Relaxed structures from a DFT study of the aqueous equilibrium [NiF(H2O)5]⁺ ⇌ [NiF(OH)(H2O)4] + H⁺

They can include metastable forms and fragments. Learned potentials proposed many of the starting structures.

A dissolved species (1 F, 10 H, 1 Ni and 5 O atoms, charge +1, triplet), relaxed in B3LYP-D4 in a continuum of water:
17
pbc="F F F"
Ni -0.243 -0.057 -0.077
F -1.813 0.145 -1.21
O -0.07 2.042 0.066
O 1.436 -0.209 1.182
O -1.469 -0.101 1.636
O -0.309 -2.168 -0.082
O 0.996 -0.159 -1.777
H -0.767 2.441 -0.482
H 0.762 2.4 -0.286
H 2.082 0.51 1.09
H 1.942 -1.026 1.043
H -2.348 0.26 1.434
H -1.137 0.433 2.376
H -1.117 -2.515 0.33
H -0.298 -2.547 -0.976
H 0.532 0.2 -2.552
H 1.82 0.351 -1.715

A dissolved species (1 F, 8 H, 1 Ni and 4 O atoms, charge +1, triplet), relaxed in B3LYP-D4 in a continuum of water:
14
pbc="F F F"
Ni -0.533 0.049 0.227
F -1.822 -1.082 1.068
O 0.814 -1.37 -0.398
O -1.682 0.095 -1.486
O 0.512 1.651 -0.539
O 0.28 0.507 2.067
H 0.68 -2.23 0.036
H 1.743 -1.137 -0.228
H -2.235 -0.696 -1.599
H -1.204 0.204 -2.326
H 0.669 1.625 -1.498
H 1.378 1.829 -0.136
H 1.219 0.759 2.089
H 0.181 -0.204 2.721

A dissolved species (1 F, 10 H, 1 Ni and 5 O atoms, charge +1, triplet), relaxed in B3LYP-D4 in a continuum of water:
17
pbc="F F F"
Ni -0.085 -0.107 0.235
F -1.059 -1.357 1.367
O 1.632 -0.338 1.433
O 0.529 -1.696 -1.01
O -1.818 0.266 -0.904
O 1.031 1.185 -1
O -0.58 1.589 1.392
H 1.548 -1.125 1.997
H 2.449 -0.474 0.926
H 0.106 -2.513 -0.697
H 0.249 -1.606 -1.936
H -2.44 -0.479 -0.858
H -1.658 0.408 -1.852
H 1.078 0.92 -1.933
H 0.69 2.095 -1.011
H -0.142 1.585 2.259
H -1.53 1.647 1.589

A dissolved species (1 F, 10 H, 1 Ni and 5 O atoms, charge +1, triplet), relaxed in B3LYP-D4 in a continuum of water:
17
pbc="F F F"
Ni 0.179 -0.276 -0.071
F 1.591 -1.54 -0.517
O 0.592 -0.52 1.981
O -1.282 1.179 0.367
O 1.569 1.309 -0.197
O -0.363 -0.117 -2.099
O -1.281 -1.791 0.119
H 1.4 -1.05 2.085
H 0.772 0.31 2.453
H -2.055 0.822 0.835
H -0.958 1.902 0.928
H 1.354 1.97 -0.875
H 2.424 0.937 -0.47
H -0.603 0.78 -2.385
H 0.366 -0.385 -2.681
H -1.666 -1.856 1.008
H -2.037 -1.676 -0.479

A dissolved species (1 F, 10 H, 1 Ni and 5 O atoms, charge +1, triplet), relaxed in B3LYP-D4 in a continuum of water:
17
pbc="F F F"
Ni -0.056 0.199 0.135
F 0.047 1.905 1.068
O -2.12 -0.056 0.495
O -0.563 1.208 -1.644
O -0.085 -1.655 -0.864
O 1.995 0.309 -0.352
O 0.308 -0.85 1.923
H 2.36 1.131 0.015
H -2.346 0.006 1.438
H -2.663 0.622 0.06
H -0.005 0.989 -2.408
H -0.448 2.163 -1.509
H 0.401 -1.666 -1.704
H -0.984 -1.95 -1.085
H 2.528 -0.401 0.042
H 0.849 -1.649 1.817
H 0.781 -0.304 2.573

A dissolved species with 12 outer waters (1 F, 34 H, 1 Ni and 17 O atoms, charge +1, triplet), relaxed in B3LYP-D4 in a continuum of water:
53
pbc="F F F"
Ni -0.024 -0.422 0.077
F -1.796 -0.25 -0.974
O 0.11 1.696 0.208
O 1.748 -0.574 1.178
O -1.051 -0.525 1.87
O -0.117 -2.514 -0.108
O 1.109 -0.397 -1.701
H -0.752 2.091 -0.079
H 0.791 1.996 -0.446
H 2.428 0.128 1.06
H 2.192 -1.441 1.031
H -1.987 -0.209 1.905
H -0.59 -0.1 2.637
H -0.887 -2.91 0.381
H -0.225 -2.818 -1.049
H 0.522 -0.44 -2.486
H 1.595 0.46 -1.763
O -3.83 -1.604 -0.082
H -3.084 -1.114 -0.522
H -4.508 -1.743 -0.76
O 0.17 0.675 3.996
H 0.659 1.411 3.555
H 0.858 0.103 4.368
O 2.451 -3.167 0.61
H 2.508 -3.744 1.386
H 1.494 -3.144 0.372
O -2.32 -3.586 1.051
H -2.969 -2.937 0.683
H -2.358 -3.463 2.011
O -0.466 -3.354 -2.662
H -0.677 -2.498 -3.101
H 0.368 -3.645 -3.061
O 1.346 2.623 2.457
H 0.793 2.401 1.667
H 1.178 3.558 2.65
O -1.032 -0.781 -3.406
H -1.46 -0.314 -4.138
H -1.494 -0.511 -2.573
O -3.696 0.213 1.964
H -3.962 -0.438 1.273
H -4.104 -0.105 2.783
O -2.398 2.297 -0.641
H -2.338 1.338 -0.869
H -2.434 2.76 -1.492
O 2.255 2.042 -1.397
H 2.546 2.773 -1.991
H 2.889 1.992 -0.647
O 3.454 1.598 1.033
H 2.884 2.103 1.659
H 4.343 1.579 1.419
O 2.981 4.054 -3.125
H 3.019 4.929 -2.707
H 3.865 3.928 -3.505

A dissolved species (1 F, 9 H, 1 Ni and 5 O atoms, triplet), relaxed in B3LYP-D4 in a continuum of water:
16
pbc="F F F"
Ni -0.025 -0.094 0.168
F 1.528 -1.29 0.438
O -1.325 -1.532 1.09
O 0.404 0.693 2.129
O 1.392 1.282 -0.682
O -1.588 1.105 -0.079
O -0.356 -1.024 -1.749
H 1.18 1.545 -1.592
H 0.467 -1.167 -2.244
H -2.249 -1.369 0.842
H 1.308 0.423 2.362
H -1.318 1.896 -0.564
H -0.896 -0.448 -2.315
H 2.205 0.755 -0.753
H 0.415 1.663 2.153
H -1.142 -2.438 0.795

A dissolved species (1 F, 7 H, 1 Ni and 4 O atoms, triplet), relaxed in B3LYP-D4 in a continuum of water:
13
pbc="F F F"
Ni -0.403 0.096 0.282
F -0.845 1.969 -0.002
O -0.429 -1.697 1.002
O -1.837 -0.361 -1.21
O 1.192 0.164 -1.062
O 0.712 0.689 1.985
H -1.914 0.363 -1.854
H -0.893 -2.308 0.412
H 1.968 -0.348 -0.777
H 1.233 1.497 1.849
H 1.517 1.071 -1.186
H 1.345 0.021 2.296
H -1.645 -1.155 -1.735

A dissolved species (1 F, 9 H, 1 Ni and 5 O atoms, triplet), relaxed in B3LYP-D4 in a continuum of water:
16
pbc="F F F"
Ni -0.269 -0.102 0.088
F -1.596 -0.079 1.535
O 1.218 -0.238 -1.255
O 1.398 -0.924 1.276
O -0.843 -2.099 -0.416
O 0.238 1.903 0.635
O -1.722 0.633 -1.292
H 1.509 0.638 -1.542
H 1.766 -0.282 1.905
H 1.866 -0.757 0.421
H -0.952 -2.66 0.369
H -0.151 -2.533 -0.941
H 1.194 2.063 0.681
H -0.092 2.069 1.533
H -2.26 1.35 -0.918
H -1.303 1.017 -2.079

A dissolved species (1 F, 9 H, 1 Ni and 5 O atoms, triplet), relaxed in B3LYP-D4 in a continuum of water:
16
pbc="F F F"
Ni -0.014 -0.033 -0.094
F -1.132 -0.813 -1.53
O -1.297 1.697 -0.117
O 1.265 0.867 -1.565
O 1.203 -1.812 -0.132
O 1.132 0.74 1.334
O -1.381 -0.998 1.262
H -1.938 -1.517 0.657
H -2.238 1.458 -0.154
H -1.198 2.205 0.705
H 0.767 1.173 -2.34
H 1.697 1.663 -1.213
H 2.086 -1.621 0.225
H 1.359 -2.137 -1.033
H 0.637 0.783 2.164
H -0.947 -1.654 1.83

A dissolved species with 12 outer waters (1 F, 33 H, 1 Ni and 17 O atoms, triplet), relaxed in B3LYP-D4 in a continuum of water:
52
pbc="F F F"
Ni -0.595 -0.575 -0.152
F 0.87 -1.982 0.178
O -2.007 -1.938 0.644
O -0.215 0.119 1.816
O 0.869 0.736 -0.989
O -2.001 0.875 -0.473
O -0.927 -1.459 -2.044
H 0.937 1.618 -0.548
H -0.504 -0.929 -2.76
H -2.724 -1.522 1.182
H 0.741 0.197 2.052
H -1.774 1.299 -1.313
H -1.889 -1.52 -2.269
H 1.759 0.308 -0.946
H -0.595 1.017 1.92
H -1.525 -2.545 1.25
O 0.522 0.214 -3.703
H 1.348 -0.313 -3.809
H 0.647 0.646 -2.831
O 2.735 3.035 2.272
H 3.61 3.271 1.928
H 2.112 3.175 1.515
O 2.961 -0.994 -0.955
H 3.657 -0.862 -0.269
H 2.232 -1.498 -0.5
O 0.9 3.178 0.259
H 0.873 3.949 -0.326
H 0.002 3.119 0.684
O -4.1 -0.692 1.912
H -4.78 -1.311 2.217
H -4.411 -0.376 1.027
O -1.441 2.545 1.374
H -2.194 3.054 1.705
H -1.777 1.941 0.613
O 2.857 -1.315 -3.666
H 3.009 -1.219 -2.693
H 3.632 -0.91 -4.084
O 4.634 -0.608 1.205
H 5.269 0.121 1.137
H 3.891 -0.251 1.75
O -0.154 -3.512 1.989
H 0.074 -3.172 2.866
H 0.376 -2.962 1.349
O -3.605 -1.647 -2.603
H -3.922 -2.536 -2.384
H -4.012 -1.052 -1.924
O 2.436 0.368 2.566
H 2.484 0.152 3.51
H 2.579 1.352 2.514
O -4.422 0.1 -0.662
H -3.458 0.467 -0.607
H -4.984 0.844 -0.924
